Relaxed structures from a DFT study of BC adsorbed on Al-terminated RuAl(100)

They can include metastable forms and reference structures, such as a clean host or a free molecule. Learned potentials proposed many of the starting structures, and made any amorphous part.

A slab (Al48BCRu36), relaxed in rev-vdW-DF2 with the first 48 atoms held:
86
Lattice="10.7907 0 0 -4.1503 9.9606 0 0 0 22.5" pbc="T T F"
Al 0 0 6
Al 4.15 0.83 6
Al 8.3 1.66 6
Al 1.66 2.49 6
Al 5.81 3.32 6
Al -0.83 4.15 6
Al 3.32 4.98 6
Al 7.471 5.81 6
Al 0.83 6.64 6
Al 4.98 7.471 6
Al -1.66 8.3 6
Al 2.49 9.131 6
Ru 2.075 0.415 7.496
Ru 6.225 1.245 7.496
Ru -0.415 2.075 7.496
Ru 3.735 2.905 7.496
Ru 7.886 3.735 7.496
Ru 1.245 4.565 7.496
Ru 5.395 5.395 7.496
Ru -1.245 6.225 7.496
Ru 2.905 7.056 7.496
Ru 7.055 7.886 7.496
Ru 0.415 8.716 7.496
Ru 4.565 9.546 7.496
Al 0 0 8.993
Al 4.15 0.83 8.993
Al 8.3 1.66 8.993
Al 1.66 2.49 8.993
Al 5.81 3.32 8.993
Al -0.83 4.15 8.993
Al 3.32 4.98 8.993
Al 7.471 5.81 8.993
Al 0.83 6.64 8.993
Al 4.98 7.471 8.993
Al -1.66 8.3 8.993
Al 2.49 9.131 8.993
Ru 2.075 0.415 10.489
Ru 6.225 1.245 10.489
Ru -0.415 2.075 10.489
Ru 3.735 2.905 10.489
Ru 7.886 3.735 10.489
Ru 1.245 4.565 10.489
Ru 5.395 5.395 10.489
Ru -1.245 6.225 10.489
Ru 2.905 7.056 10.489
Ru 7.055 7.886 10.489
Ru 0.415 8.716 10.489
Ru 4.565 9.546 10.489
Al 0.003 0.007 11.963
Al 4.15 0.842 11.973
Al 8.301 1.658 11.985
Al 1.683 2.503 11.986
Al 5.807 3.318 11.977
Al -0.828 4.151 11.977
Al 3.293 4.964 11.983
Al 7.471 5.81 11.98
Al 0.835 6.63 11.969
Al 4.977 7.467 11.957
Al -1.66 8.304 11.96
Al 2.488 9.134 11.962
Ru 2.089 0.42 13.526
Ru 6.227 1.262 13.514
Ru -0.413 2.092 13.507
Ru 7.885 3.733 13.5
Ru 5.388 5.387 13.488
Ru -1.244 6.218 13.495
Ru 2.891 7.05 13.522
Ru 7.055 7.897 13.512
Ru 0.415 8.717 13.511
Ru 4.566 9.528 13.506
Ru 3.772 2.915 13.591
Ru 1.208 4.554 13.592
Al 0.002 0.012 14.767
Al 4.176 0.823 14.801
Al 1.655 2.475 14.804
Al 3.328 4.995 14.799
Al 0.802 6.649 14.797
Al 4.978 7.453 14.768
Al -1.657 8.289 14.775
Al 2.488 9.136 14.773
Al 8.339 1.501 14.903
Al 5.909 3.364 14.91
Al -0.939 4.152 14.905
Al 7.44 5.934 14.869
C 7.731 4.402 15.968
B 8.021 3.046 16.186

A slab (Al48BCRu36), relaxed in rev-vdW-DF2 with the first 48 atoms held:
86
Lattice="10.7907 0 0 -4.1503 9.9606 0 0 0 22.5" pbc="T T F"
Al 0 0 6
Al 4.15 0.83 6
Al 8.3 1.66 6
Al 1.66 2.49 6
Al 5.81 3.32 6
Al -0.83 4.15 6
Al 3.32 4.98 6
Al 7.471 5.81 6
Al 0.83 6.64 6
Al 4.98 7.471 6
Al -1.66 8.3 6
Al 2.49 9.131 6
Ru 2.075 0.415 7.496
Ru 6.225 1.245 7.496
Ru -0.415 2.075 7.496
Ru 3.735 2.905 7.496
Ru 7.886 3.735 7.496
Ru 1.245 4.565 7.496
Ru 5.395 5.395 7.496
Ru -1.245 6.225 7.496
Ru 2.905 7.056 7.496
Ru 7.055 7.886 7.496
Ru 0.415 8.716 7.496
Ru 4.565 9.546 7.496
Al 0 0 8.993
Al 4.15 0.83 8.993
Al 8.3 1.66 8.993
Al 1.66 2.49 8.993
Al 5.81 3.32 8.993
Al -0.83 4.15 8.993
Al 3.32 4.98 8.993
Al 7.471 5.81 8.993
Al 0.83 6.64 8.993
Al 4.98 7.471 8.993
Al -1.66 8.3 8.993
Al 2.49 9.131 8.993
Ru 2.075 0.415 10.489
Ru 6.225 1.245 10.489
Ru -0.415 2.075 10.489
Ru 3.735 2.905 10.489
Ru 7.886 3.735 10.489
Ru 1.245 4.565 10.489
Ru 5.395 5.395 10.489
Ru -1.245 6.225 10.489
Ru 2.905 7.056 10.489
Ru 7.055 7.886 10.489
Ru 0.415 8.716 10.489
Ru 4.565 9.546 10.489
Al 4.151 0.83 11.98
Al 8.302 1.66 11.985
Al 1.662 2.494 11.957
Al 5.811 3.324 11.977
Al -0.834 4.151 11.962
Al 3.325 5.012 11.983
Al 7.46 5.806 11.973
Al 0.842 6.64 11.969
Al 4.977 7.444 11.986
Al -1.663 8.299 11.96
Al 2.491 9.128 11.977
Al 6.635 9.955 11.962
Ru 2.065 0.411 13.511
Ru 6.227 1.247 13.5
Ru -0.398 2.081 13.506
Ru 3.74 2.915 13.488
Ru 7.87 3.727 13.514
Ru 1.244 4.58 13.522
Ru -1.247 6.225 13.511
Ru 7.056 7.871 13.526
Ru 0.422 8.717 13.495
Ru 4.551 9.537 13.507
Ru 5.401 5.358 13.591
Ru 2.901 7.094 13.592
Al 1.675 2.499 14.768
Al -0.836 4.15 14.773
Al 3.309 4.967 14.799
Al 7.487 5.789 14.802
Al 0.812 6.663 14.797
Al 4.992 7.481 14.804
Al -1.648 8.302 14.775
Al 6.631 9.954 14.766
Al 4.024 0.809 14.869
Al 8.464 1.685 14.903
Al 5.808 3.213 14.91
Al 2.447 9.232 14.906
C 5.554 1.129 15.965
B 6.916 1.385 16.186

A slab (Al48BCRu36), relaxed in rev-vdW-DF2 with the first 48 atoms held:
86
Lattice="10.7907 0 0 -4.1503 9.9606 0 0 0 22.5" pbc="T T F"
Al 0 0 6
Al 4.15 0.83 6
Al 8.3 1.66 6
Al 1.66 2.49 6
Al 5.81 3.32 6
Al -0.83 4.15 6
Al 3.32 4.98 6
Al 7.471 5.81 6
Al 0.83 6.64 6
Al 4.98 7.471 6
Al -1.66 8.3 6
Al 2.49 9.131 6
Ru 2.075 0.415 7.496
Ru 6.225 1.245 7.496
Ru -0.415 2.075 7.496
Ru 3.735 2.905 7.496
Ru 7.886 3.735 7.496
Ru 1.245 4.565 7.496
Ru 5.395 5.395 7.496
Ru -1.245 6.225 7.496
Ru 2.905 7.056 7.496
Ru 7.055 7.886 7.496
Ru 0.415 8.716 7.496
Ru 4.565 9.546 7.496
Al 0 0 8.993
Al 4.15 0.83 8.993
Al 8.3 1.66 8.993
Al 1.66 2.49 8.993
Al 5.81 3.32 8.993
Al -0.83 4.15 8.993
Al 3.32 4.98 8.993
Al 7.471 5.81 8.993
Al 0.83 6.64 8.993
Al 4.98 7.471 8.993
Al -1.66 8.3 8.993
Al 2.49 9.131 8.993
Ru 2.075 0.415 10.489
Ru 6.225 1.245 10.489
Ru -0.415 2.075 10.489
Ru 3.735 2.905 10.489
Ru 7.886 3.735 10.489
Ru 1.245 4.565 10.489
Ru 5.395 5.395 10.489
Ru -1.245 6.225 10.489
Ru 2.905 7.056 10.489
Ru 7.055 7.886 10.489
Ru 0.415 8.716 10.489
Ru 4.565 9.546 10.489
Al 4.133 0.839 11.983
Al 8.313 1.656 11.968
Al 1.691 2.492 11.986
Al 5.809 3.311 11.954
Al -0.821 4.14 11.967
Al 3.318 4.981 11.955
Al 7.478 5.815 11.954
Al 0.812 6.652 11.952
Al 4.978 7.472 11.955
Al -1.675 8.314 11.982
Al 2.472 9.143 11.953
Al 6.651 9.931 11.986
Ru 6.255 1.256 13.549
Ru -0.358 2.037 13.45
Ru 3.756 2.919 13.54
Ru 7.9 3.725 13.482
Ru 1.232 4.592 13.505
Ru 5.4 5.392 13.498
Ru -1.244 6.196 13.545
Ru 2.876 7.074 13.498
Ru 7.05 7.86 13.54
Ru 0.384 8.736 13.514
Ru 4.535 9.547 13.503
Ru 1.979 0.479 13.764
Al 4.195 0.848 14.784
Al 5.848 3.336 14.782
Al 3.339 5.037 14.765
Al 7.471 5.768 14.781
Al 0.819 6.659 14.783
Al 4.934 7.432 14.764
Al -1.66 8.252 14.784
Al 2.469 9.132 14.783
Al 8.366 1.701 14.863
Al -0.843 4.075 14.853
Al 1.828 2.816 14.98
Al 6.404 9.68 14.977
C 0.823 1.25 15.398
B -0.358 2.018 15.777
